Relaxed structures: Pnma ScAlO3(001) on P42/nmc HfO2(100)

1 cell of ScAlO3(001) on 2 of HfO2(100), with [100] along [001]; the film is strained by −0.8% and −1.4% in the plane and +0.8% along its normal. The learned potential PET-MAD placed the film on the substrate, for up to three pairs of terminations. DFT then relaxed up to 6 Å on each side of the interface, with the rest of the substrate held and the rest of the film rigid, and the same atoms of each slab alone.

The interface (16 Al, 22 Hf, 92 O and 16 Sc atoms), relaxed in r2SCAN+rVV10:
146
Lattice="0 5.1523 0 -7.1284 0 0 0 0 53.76" pbc="T T F"
O -5.346 0.911 7.366
O -1.782 0.911 7.366
O -5.348 3.343 7.431
O -1.783 3.343 7.431
Hf -3.565 2.046 7.706
Hf -0.001 2.046 7.706
Hf -5.346 4.676 8.971
Hf -1.782 4.676 8.971
O -7.127 0.693 9.218
O -3.563 0.693 9.218
O -3.565 3.313 9.265
O -0.001 3.313 9.265
O -5.348 4.135 11.031
O -1.784 4.135 11.031
O -5.346 1.568 11.187
O -1.782 1.568 11.187
Hf -7.126 2.522 11.197
Hf -3.562 2.522 11.197
Hf -5.346 0 12.871
Hf -1.782 0 12.871
O -3.564 1.038 12.871
O 0 1.038 12.871
O -3.564 3.615 12.871
O 0 3.615 12.871
O -5.346 1.538 14.653
O -1.782 1.538 14.653
Hf -3.564 2.576 14.653
Hf 0 2.576 14.653
O -5.346 4.114 14.653
O -1.782 4.114 14.653
Hf -5.346 0 16.435
Hf -1.782 0 16.435
O -3.564 1.038 16.435
O 0 1.038 16.435
O -3.564 3.615 16.435
O 0 3.615 16.435
O -5.346 1.538 18.217
O -1.782 1.538 18.217
Hf -3.564 2.576 18.217
Hf 0 2.576 18.217
O -5.346 4.114 18.217
O -1.782 4.114 18.217
Hf -5.346 0 19.999
Hf -1.782 0 19.999
O -3.564 1.038 19.999
O 0 1.038 19.999
O -3.564 3.615 19.999
O 0 3.615 19.999
O -5.346 1.564 21.703
Hf -3.559 2.529 21.7
Hf -0.004 2.529 21.7
O -1.782 1.541 21.76
O -5.347 4.131 21.833
O -1.783 4.128 21.796
O -3.523 3.418 23.564
O -0.042 3.418 23.563
O -7.086 0.78 23.705
O -3.607 0.78 23.705
Hf -5.347 4.735 23.811
Hf -1.782 4.749 23.815
Hf -3.52 2.162 25.224
Hf -0.045 2.162 25.224
O -5.347 3.312 25.234
O -1.782 3.372 25.315
O -1.783 0.842 25.607
O -5.346 0.882 25.804
O -3.355 2.205 27.311
O -0.21 2.205 27.311
Sc -5.347 1.377 27.789
O -5.347 3.538 27.932
Sc -1.783 1.006 27.984
Al -7.088 3.706 28.348
Al -3.605 3.706 28.348
O -1.783 4.121 28.407
O -6.742 0.273 29.009
O -3.951 0.273 29.009
O -6.886 2.92 29.925
O -3.807 2.92 29.925
O -1.783 1.452 30.013
Al -3.559 1.236 30.632
Al -0.006 1.236 30.632
Sc -5.347 4.16 30.566
Sc -1.782 3.428 30.814
O -5.347 1.013 31.196
O -3.123 4.847 31.616
O -0.442 4.846 31.616
O -3.119 2.228 32.223
O -0.447 2.229 32.221
O -5.343 3.589 32.555
Sc -1.783 0.89 33.047
Al -3.565 3.809 33.142
Al -0.001 3.81 33.142
Sc -5.347 1.577 33.237
O -1.787 4.032 33.728
O -6.705 0.228 34.095
O -4.002 0.24 34.091
O -6.704 2.803 34.671
O -4.001 2.817 34.677
O -1.787 1.455 35.038
Sc -5.348 4.154 35.531
Al -3.565 1.233 35.626
Al -0.002 1.234 35.625
Sc -1.783 3.466 35.718
O -5.344 1.014 36.211
O -3.129 4.803 36.575
O -0.426 4.816 36.578
O -3.13 2.227 37.16
O -0.429 2.241 37.153
O -5.343 3.589 37.521
Sc -1.783 0.89 38.013
Al -3.565 3.809 38.108
Al -0.001 3.81 38.108
Sc -5.347 1.577 38.202
O -1.787 4.032 38.694
O -6.705 0.228 39.06
O -4.002 0.24 39.057
O -6.704 2.803 39.637
O -4.001 2.817 39.643
O -1.787 1.455 40.004
Sc -5.348 4.154 40.496
Al -3.565 1.233 40.591
Al -0.002 1.234 40.591
Sc -1.783 3.466 40.684
O -5.344 1.014 41.177
O -3.114 4.814 41.54
O -0.452 4.816 41.541
O -3.112 2.249 42.107
O -0.454 2.249 42.105
O -5.347 3.584 42.483
Sc -1.783 0.861 42.913
Al -7.12 3.791 43.091
Al -3.573 3.791 43.09
Sc -5.346 1.587 43.201
O -1.783 4.043 43.677
O -6.779 0.263 43.934
O -3.914 0.264 43.934
O -6.698 2.753 44.608
O -3.994 2.755 44.611
Al -7.083 1.109 45.524
Al -3.61 1.109 45.525
O -1.782 1.579 45.525
Sc -1.785 3.692 45.681
Sc -5.347 4.109 45.67
O -5.347 1.085 46.098
O -3.394 4.626 46.389
O -0.173 4.624 46.388

The strained slab of Pnma ScAlO3(001) alone (16 Al, 48 O and 16 Sc atoms), relaxed in r2SCAN+rVV10:
80
Lattice="0 5.1523 0 -7.1284 0 0 0 0 33.6" pbc="T T F"
O -3.388 2.061 7.288
O -0.177 2.06 7.288
O -5.346 3.654 7.58
Sc -1.783 1.108 7.982
Sc -5.347 1.541 7.982
Al -7.086 3.683 8.154
Al -3.607 3.683 8.154
O -1.782 4.148 8.173
O -6.7 0.18 9.052
O -3.993 0.181 9.052
O -6.775 2.84 9.739
O -3.917 2.84 9.74
O -1.782 1.471 9.987
Sc -5.346 4.168 10.47
Al -7.119 1.216 10.572
Al -3.574 1.216 10.573
Sc -1.782 3.432 10.754
O -5.346 1.007 11.183
O -3.113 4.824 11.553
O -0.45 4.824 11.552
O -3.115 2.238 12.128
O -0.45 2.239 12.126
O -5.343 3.589 12.489
Sc -1.783 0.89 12.981
Al -3.565 3.809 13.076
Al 0 3.81 13.076
Sc -5.346 1.577 13.171
O -1.786 4.032 13.662
O -6.705 0.228 14.029
O -4.002 0.24 14.025
O -6.704 2.803 14.606
O -4 2.817 14.611
O -1.787 1.455 14.973
Sc -5.347 4.154 15.465
Al -3.565 1.233 15.56
Al -0.002 1.234 15.559
Sc -1.783 3.466 15.652
O -5.343 1.013 16.145
O -3.128 4.802 16.509
O -0.426 4.816 16.512
O -3.13 2.227 17.094
O -0.429 2.241 17.087
O -5.343 3.589 17.455
Sc -1.783 0.89 17.947
Al -3.565 3.809 18.042
Al 0 3.81 18.042
Sc -5.346 1.577 18.137
O -1.786 4.032 18.628
O -6.705 0.228 18.995
O -4.002 0.24 18.991
O -6.704 2.803 19.571
O -4 2.817 19.577
O -1.787 1.455 19.938
Sc -5.347 4.154 20.43
Al -3.565 1.233 20.526
Al -0.002 1.234 20.525
Sc -1.783 3.466 20.618
O -5.343 1.013 21.111
O -3.114 4.814 21.474
O -0.451 4.816 21.475
O -3.112 2.248 22.041
O -0.453 2.249 22.039
O -5.346 3.584 22.417
Sc -1.782 0.861 22.847
Al -7.12 3.79 23.025
Al -3.573 3.79 23.024
Sc -5.346 1.587 23.135
O -1.783 4.043 23.611
O -6.779 0.263 23.869
O -3.913 0.263 23.869
O -6.698 2.752 24.542
O -3.994 2.754 24.545
Al -7.083 1.108 25.458
Al -3.61 1.109 25.459
O -1.782 1.579 25.459
Sc -1.785 3.692 25.615
Sc -5.347 4.108 25.604
O -5.347 1.084 26.032
O -3.394 4.626 26.323
O -0.173 4.624 26.322
